Relaxed crystal structures

Bi3AsSe3 (P21/m), relaxed in r2SCAN+rVV10:
{"group": "P2_1/m", "cell": {"a": 8.431, "b": 4.177, "c": 11.841, "beta": 93.71}, "sites": [["Bi", "2e", 0.1283, 0.25, 0.3645], ["Bi", "2e", 0.1584, 0.25, 0.881], ["Bi", "2e", 0.6295, 0.25, 0.3508], ["As", "2e", 0.1361, 0.25, 0.6317], ["Se", "2e", 0.0947, 0.25, 0.1315], ["Se", "2e", 0.6019, 0.25, 0.1188], ["Se", "2e", 0.6404, 0.25, 0.6198]]}

Bi23MoAs8Se24 (Cm), relaxed in r2SCAN+rVV10:
{"group": "Cm", "cell": {"a": 16.636, "b": 16.753, "c": 11.92, "beta": 100.46}, "sites": [["Mo", "2a", 0.0441, 0, 0.3716], ["Bi", "4b", 0.0455, 0.2503, 0.3499], ["Bi", "2a", 0.5441, 0, 0.3491], ["Bi", "2a", 0.1195, 0, 0.877], ["Bi", "4b", 0.1177, 0.25, 0.8851], ["Bi", "2a", 0.6154, 0, 0.8852], ["Bi", "2a", 0.2934, 0, 0.3522], ["Bi", "4b", 0.3037, 0.2562, 0.3558], ["Bi", "2a", 0.7965, 0, 0.3529], ["As", "2a", 0.0802, 0, 0.6193], ["As", "4b", 0.0829, 0.25, 0.6403], ["As", "2a", 0.5826, 0, 0.6404], ["Se", "2a", 0.0172, 0, 0.1541], ["Se", "4b", 0.0141, 0.2502, 0.1221], ["Se", "2a", 0.5124, 0, 0.1218], ["Se", "2a", 0.2619, 0, 0.1186], ["Se", "4b", 0.2666, 0.2522, 0.1238], ["Se", "2a", 0.7654, 0, 0.1209], ["Se", "2a", 0.3314, 0, 0.6184], ["Se", "4b", 0.3324, 0.2506, 0.6211], ["Se", "2a", 0.8322, 0, 0.6205], ["Bi", "4b", 0.4546, 0.1249, 0.6403], ["Bi", "4b", 0.4552, 0.3753, 0.6439], ["Bi", "4b", 0.3827, 0.1262, 0.1058], ["Bi", "4b", 0.3908, 0.3792, 0.1083], ["Bi", "4b", 0.2009, 0.1251, 0.6301], ["Bi", "4b", 0.2022, 0.3753, 0.6376], ["As", "4b", 0.4162, 0.1249, 0.3506], ["As", "4b", 0.4229, 0.3811, 0.3515], ["Se", "4b", 0.487, 0.1256, 0.8687], ["Se", "4b", 0.4893, 0.3768, 0.8715], ["Se", "4b", 0.2367, 0.1251, 0.8656], ["Se", "4b", 0.2364, 0.3753, 0.8701], ["Se", "4b", 0.1531, 0.1109, 0.3727], ["Se", "4b", 0.1687, 0.3743, 0.3701]]}

Bi23MoAs8Se24 (Cm), relaxed in r2SCAN+rVV10:
{"group": "Cm", "cell": {"a": 16.905, "b": 16.643, "c": 11.747, "beta": 92.9}, "sites": [["Mo", "2a", 0.0696, 0, 0.8774], ["Bi", "2a", 0.0663, 0, 0.3448], ["Bi", "4b", 0.0659, 0.2493, 0.3685], ["Bi", "2a", 0.5658, 0, 0.3682], ["Bi", "4b", 0.0751, 0.2462, 0.8841], ["Bi", "2a", 0.5762, 0, 0.8827], ["Bi", "2a", 0.3171, 0, 0.3539], ["Bi", "4b", 0.3162, 0.2502, 0.3485], ["Bi", "2a", 0.8156, 0, 0.3481], ["As", "2a", 0.0669, 0, 0.6526], ["As", "4b", 0.0667, 0.2488, 0.63], ["As", "2a", 0.5663, 0, 0.63], ["Se", "2a", 0.0478, 0, 0.1127], ["Se", "4b", 0.049, 0.2492, 0.1302], ["Se", "2a", 0.5504, 0, 0.1307], ["Se", "2a", 0.304, 0, 0.1196], ["Se", "4b", 0.3027, 0.2486, 0.1153], ["Se", "2a", 0.8029, 0, 0.1145], ["Se", "2a", 0.3197, 0, 0.6232], ["Se", "4b", 0.3195, 0.2515, 0.6242], ["Se", "2a", 0.8182, 0, 0.6195], ["Bi", "4b", 0.4349, 0.1254, 0.6347], ["Bi", "4b", 0.4321, 0.3745, 0.6257], ["Bi", "4b", 0.4241, 0.1239, 0.1184], ["Bi", "4b", 0.4213, 0.3735, 0.1099], ["Bi", "4b", 0.1814, 0.1212, 0.6542], ["Bi", "4b", 0.183, 0.3739, 0.6494], ["As", "4b", 0.4335, 0.1256, 0.3706], ["As", "4b", 0.4332, 0.3758, 0.3667], ["Se", "4b", 0.4497, 0.1257, 0.8703], ["Se", "4b", 0.4584, 0.3866, 0.8686], ["Se", "4b", 0.1814, 0.1108, 0.8889], ["Se", "4b", 0.1949, 0.3733, 0.8827], ["Se", "4b", 0.1809, 0.1239, 0.3809], ["Se", "4b", 0.1807, 0.3747, 0.3776]]}

LaBi22MoAs8Se24 (P1), relaxed in r2SCAN+rVV10:
{"group": "P1", "cell": {"a": 9.439, "b": 16.668, "c": 11.748, "alpha": 90.01, "beta": 92.18, "gamma": 63.83}, "sites": [["Mo", "1a", 0.1288, 0.968, 0.8734], ["La", "1a", 0.1353, 0.9663, 0.3511], ["Bi", "1a", 0.133, 0.2179, 0.3707], ["Bi", "1a", 0.1323, 0.4669, 0.3668], ["Bi", "1a", 0.1357, 0.7151, 0.3711], ["Bi", "1a", 0.146, 0.2105, 0.8859], ["Bi", "1a", 0.1486, 0.4626, 0.8829], ["Bi", "1a", 0.1455, 0.7167, 0.8869], ["Bi", "1a", 0.6367, 0.8414, 0.3524], ["Bi", "1a", 0.6312, 0.0925, 0.3503], ["Bi", "1a", 0.6352, 0.3407, 0.3504], ["Bi", "1a", 0.6336, 0.5914, 0.3542], ["Bi", "1a", 0.8646, 0.9088, 0.6311], ["Bi", "1a", 0.8641, 0.16, 0.6303], ["Bi", "1a", 0.8687, 0.409, 0.6341], ["Bi", "1a", 0.8692, 0.6573, 0.635], ["Bi", "1a", 0.844, 0.9136, 0.114], ["Bi", "1a", 0.8447, 0.1644, 0.1131], ["Bi", "1a", 0.8486, 0.4135, 0.1189], ["Bi", "1a", 0.8481, 0.6627, 0.1197], ["Bi", "1a", 0.3612, 0.0327, 0.6541], ["Bi", "1a", 0.365, 0.2828, 0.6488], ["Bi", "1a", 0.3653, 0.5352, 0.6503], ["Bi", "1a", 0.3615, 0.7873, 0.6554], ["As", "1a", 0.1346, 0.9662, 0.6385], ["As", "1a", 0.1336, 0.2158, 0.6263], ["As", "1a", 0.135, 0.4663, 0.6277], ["As", "1a", 0.1346, 0.7171, 0.6268], ["As", "1a", 0.8694, 0.9077, 0.3636], ["As", "1a", 0.8697, 0.1585, 0.363], ["As", "1a", 0.8718, 0.4068, 0.3695], ["As", "1a", 0.8715, 0.6567, 0.37], ["Se", "1a", 0.0986, 0.9755, 0.1021], ["Se", "1a", 0.0986, 0.2243, 0.1273], ["Se", "1a", 0.1017, 0.4748, 0.1286], ["Se", "1a", 0.0988, 0.7266, 0.1281], ["Se", "1a", 0.6068, 0.8463, 0.1187], ["Se", "1a", 0.6056, 0.0983, 0.1171], ["Se", "1a", 0.6074, 0.3503, 0.1168], ["Se", "1a", 0.6097, 0.5979, 0.1201], ["Se", "1a", 0.6425, 0.8405, 0.6253], ["Se", "1a", 0.6379, 0.0904, 0.6204], ["Se", "1a", 0.6409, 0.3386, 0.6241], ["Se", "1a", 0.6388, 0.5904, 0.624], ["Se", "1a", 0.9101, 0.908, 0.8652], ["Se", "1a", 0.9104, 0.1373, 0.8647], ["Se", "1a", 0.8969, 0.401, 0.8689], ["Se", "1a", 0.8967, 0.6507, 0.8694], ["Se", "1a", 0.3544, 0.022, 0.8876], ["Se", "1a", 0.3857, 0.2762, 0.8822], ["Se", "1a", 0.3849, 0.5317, 0.8832], ["Se", "1a", 0.3537, 0.8012, 0.8886], ["Se", "1a", 0.3713, 0.0344, 0.3807], ["Se", "1a", 0.3667, 0.2834, 0.3762], ["Se", "1a", 0.366, 0.5335, 0.377], ["Se", "1a", 0.3711, 0.7803, 0.382]]}

Bi3AsSe3 (P21/m), relaxed in HSEsol:
{"group": "P2_1/m", "cell": {"a": 8.405, "b": 4.162, "c": 11.853, "beta": 99.29}, "sites": [["Bi", "2e", 0.0988, 0.25, 0.3541], ["Bi", "2e", 0.2251, 0.25, 0.8892], ["Bi", "2e", 0.6022, 0.25, 0.3539], ["As", "2e", 0.1705, 0.25, 0.6477], ["Se", "2e", 0.0286, 0.25, 0.1279], ["Se", "2e", 0.5395, 0.25, 0.1227], ["Se", "2e", 0.6719, 0.25, 0.6236]]}

YBi22MoAs8Se24 (P1), relaxed in r2SCAN+rVV10:
{"group": "P1", "cell": {"a": 9.297, "b": 16.638, "c": 11.814, "alpha": 90.05, "beta": 91.41, "gamma": 63.39}, "sites": [["Mo", "1a", 0.62, 0.8462, 0.3755], ["Y", "1a", 0.3963, 0.0244, 0.6312], ["Bi", "1a", 0.1109, 0.9704, 0.3593], ["Bi", "1a", 0.1084, 0.225, 0.3569], ["Bi", "1a", 0.1073, 0.4765, 0.3755], ["Bi", "1a", 0.1109, 0.7235, 0.3728], ["Bi", "1a", 0.1593, 0.963, 0.8754], ["Bi", "1a", 0.1586, 0.2064, 0.873], ["Bi", "1a", 0.1471, 0.4626, 0.8897], ["Bi", "1a", 0.1467, 0.7165, 0.887], ["Bi", "1a", 0.6121, 0.0975, 0.3524], ["Bi", "1a", 0.6105, 0.3473, 0.3516], ["Bi", "1a", 0.6074, 0.6002, 0.3553], ["Bi", "1a", 0.8962, 0.9039, 0.6382], ["Bi", "1a", 0.894, 0.153, 0.6305], ["Bi", "1a", 0.8951, 0.4, 0.6369], ["Bi", "1a", 0.8944, 0.6505, 0.6416], ["Bi", "1a", 0.8408, 0.911, 0.1254], ["Bi", "1a", 0.8524, 0.1612, 0.1159], ["Bi", "1a", 0.8542, 0.4152, 0.1207], ["Bi", "1a", 0.8464, 0.6689, 0.1282], ["Bi", "1a", 0.3929, 0.2781, 0.6472], ["Bi", "1a", 0.3902, 0.5289, 0.6512], ["Bi", "1a", 0.391, 0.7767, 0.6441], ["As", "1a", 0.1375, 0.9666, 0.6287], ["As", "1a", 0.1391, 0.2134, 0.6268], ["As", "1a", 0.1344, 0.4668, 0.6243], ["As", "1a", 0.1353, 0.7166, 0.6222], ["As", "1a", 0.854, 0.9051, 0.3691], ["As", "1a", 0.8709, 0.1565, 0.3726], ["As", "1a", 0.8739, 0.4072, 0.3707], ["As", "1a", 0.8615, 0.6704, 0.3706], ["Se", "1a", 0.1042, 0.9731, 0.1295], ["Se", "1a", 0.1093, 0.2221, 0.1277], ["Se", "1a", 0.1095, 0.4744, 0.1287], ["Se", "1a", 0.1094, 0.7254, 0.1259], ["Se", "1a", 0.6038, 0.849, 0.1565], ["Se", "1a", 0.6048, 0.1003, 0.1219], ["Se", "1a", 0.6097, 0.3487, 0.1217], ["Se", "1a", 0.6084, 0.5992, 0.1241], ["Se", "1a", 0.6331, 0.8433, 0.6029], ["Se", "1a", 0.6285, 0.0905, 0.6205], ["Se", "1a", 0.6348, 0.3409, 0.6219], ["Se", "1a", 0.6361, 0.591, 0.6227], ["Se", "1a", 0.8914, 0.901, 0.8684], ["Se", "1a", 0.8949, 0.1517, 0.8703], ["Se", "1a", 0.8957, 0.4015, 0.8703], ["Se", "1a", 0.8922, 0.6538, 0.87], ["Se", "1a", 0.3985, 0.0239, 0.8687], ["Se", "1a", 0.3951, 0.2775, 0.8781], ["Se", "1a", 0.3929, 0.5276, 0.8803], ["Se", "1a", 0.3969, 0.7764, 0.8774], ["Se", "1a", 0.3893, 0.015, 0.3843], ["Se", "1a", 0.3679, 0.2853, 0.3759], ["Se", "1a", 0.3734, 0.5348, 0.3744], ["Se", "1a", 0.3967, 0.788, 0.3797]]}

Bi23MoSbAs7Se24 (Cm), relaxed in r2SCAN+rVV10:
{"group": "Cm", "cell": {"a": 16.996, "b": 16.679, "c": 11.746, "beta": 92.75}, "sites": [["Mo", "2a", 0.0683, 0, 0.885], ["Bi", "2a", 0.0686, 0, 0.3547], ["Bi", "4b", 0.0668, 0.2494, 0.3682], ["Bi", "2a", 0.5666, 0, 0.3675], ["Bi", "4b", 0.0741, 0.2463, 0.8836], ["Bi", "2a", 0.5758, 0, 0.8827], ["Bi", "2a", 0.3181, 0, 0.3536], ["Bi", "4b", 0.3175, 0.2503, 0.3467], ["Bi", "2a", 0.8171, 0, 0.3471], ["Sb", "2a", 0.0641, 0, 0.6406], ["As", "4b", 0.0659, 0.2492, 0.6316], ["As", "2a", 0.5655, 0, 0.6309], ["Se", "2a", 0.05, 0, 0.1136], ["Se", "4b", 0.05, 0.2498, 0.1316], ["Se", "2a", 0.5506, 0, 0.1313], ["Se", "2a", 0.3059, 0, 0.1193], ["Se", "4b", 0.3057, 0.2496, 0.1143], ["Se", "2a", 0.8064, 0, 0.1139], ["Se", "2a", 0.3191, 0, 0.624], ["Se", "4b", 0.3174, 0.249, 0.6252], ["Se", "2a", 0.8171, 0, 0.6205], ["Bi", "4b", 0.4335, 0.1247, 0.6345], ["Bi", "4b", 0.428, 0.3729, 0.6223], ["Bi", "4b", 0.4251, 0.1241, 0.1182], ["Bi", "4b", 0.4252, 0.3747, 0.1085], ["Bi", "4b", 0.1849, 0.1271, 0.6557], ["Bi", "4b", 0.1809, 0.3744, 0.6492], ["As", "4b", 0.4333, 0.1256, 0.3717], ["As", "4b", 0.4332, 0.3756, 0.3702], ["Se", "4b", 0.4497, 0.1256, 0.8712], ["Se", "4b", 0.4581, 0.3865, 0.8713], ["Se", "4b", 0.1798, 0.1107, 0.8896], ["Se", "4b", 0.1934, 0.3733, 0.8827], ["Se", "4b", 0.1813, 0.1248, 0.3811], ["Se", "4b", 0.1803, 0.3748, 0.3779]]}

PbBi22TcAs8Se24 (P1), relaxed in r2SCAN+rVV10:
{"group": "P1", "cell": {"a": 9.451, "b": 16.619, "c": 11.749, "alpha": 90.14, "beta": 91.49, "gamma": 63.82}, "sites": [["Tc", "1a", 0.1312, 0.9679, 0.8681], ["Pb", "1a", 0.3849, 0.0267, 0.6423], ["Bi", "1a", 0.1323, 0.968, 0.345], ["Bi", "1a", 0.1328, 0.2171, 0.3653], ["Bi", "1a", 0.1318, 0.4673, 0.3661], ["Bi", "1a", 0.133, 0.7166, 0.3661], ["Bi", "1a", 0.1422, 0.2097, 0.8777], ["Bi", "1a", 0.1386, 0.4635, 0.8779], ["Bi", "1a", 0.1433, 0.7159, 0.8792], ["Bi", "1a", 0.6364, 0.8414, 0.3556], ["Bi", "1a", 0.6326, 0.0916, 0.3564], ["Bi", "1a", 0.6352, 0.3412, 0.3532], ["Bi", "1a", 0.6338, 0.5921, 0.3551], ["Bi", "1a", 0.8873, 0.9036, 0.6295], ["Bi", "1a", 0.8835, 0.1546, 0.6245], ["Bi", "1a", 0.8903, 0.4023, 0.6268], ["Bi", "1a", 0.8879, 0.6534, 0.628], ["Bi", "1a", 0.8502, 0.9112, 0.1157], ["Bi", "1a", 0.8506, 0.1618, 0.1126], ["Bi", "1a", 0.8572, 0.4107, 0.1137], ["Bi", "1a", 0.8558, 0.6606, 0.1155], ["Bi", "1a", 0.3879, 0.2766, 0.6456], ["Bi", "1a", 0.3888, 0.5288, 0.6487], ["Bi", "1a", 0.3868, 0.7824, 0.6445], ["As", "1a", 0.114, 0.9706, 0.6545], ["As", "1a", 0.115, 0.2217, 0.6269], ["As", "1a", 0.1208, 0.4688, 0.6292], ["As", "1a", 0.1186, 0.7198, 0.6291], ["As", "1a", 0.8674, 0.909, 0.375], ["As", "1a", 0.8665, 0.1565, 0.3734], ["As", "1a", 0.864, 0.4087, 0.3762], ["As", "1a", 0.8656, 0.6582, 0.3768], ["Se", "1a", 0.1048, 0.972, 0.1164], ["Se", "1a", 0.1028, 0.2233, 0.1296], ["Se", "1a", 0.1068, 0.4722, 0.1315], ["Se", "1a", 0.1053, 0.7238, 0.1315], ["Se", "1a", 0.6147, 0.845, 0.121], ["Se", "1a", 0.6143, 0.0957, 0.1213], ["Se", "1a", 0.6148, 0.346, 0.1198], ["Se", "1a", 0.615, 0.5969, 0.1227], ["Se", "1a", 0.6226, 0.8414, 0.6275], ["Se", "1a", 0.6201, 0.0955, 0.6257], ["Se", "1a", 0.6176, 0.3439, 0.6307], ["Se", "1a", 0.6103, 0.6001, 0.6349], ["Se", "1a", 0.9144, 0.9115, 0.8759], ["Se", "1a", 0.9106, 0.1301, 0.8741], ["Se", "1a", 0.8851, 0.4041, 0.875], ["Se", "1a", 0.8901, 0.6546, 0.8755], ["Se", "1a", 0.3414, 0.0213, 0.887], ["Se", "1a", 0.3792, 0.2757, 0.8793], ["Se", "1a", 0.3801, 0.5311, 0.8811], ["Se", "1a", 0.3485, 0.8062, 0.88], ["Se", "1a", 0.3589, 0.0347, 0.3715], ["Se", "1a", 0.3594, 0.2844, 0.3764], ["Se", "1a", 0.3602, 0.534, 0.378], ["Se", "1a", 0.3591, 0.7854, 0.378]]}
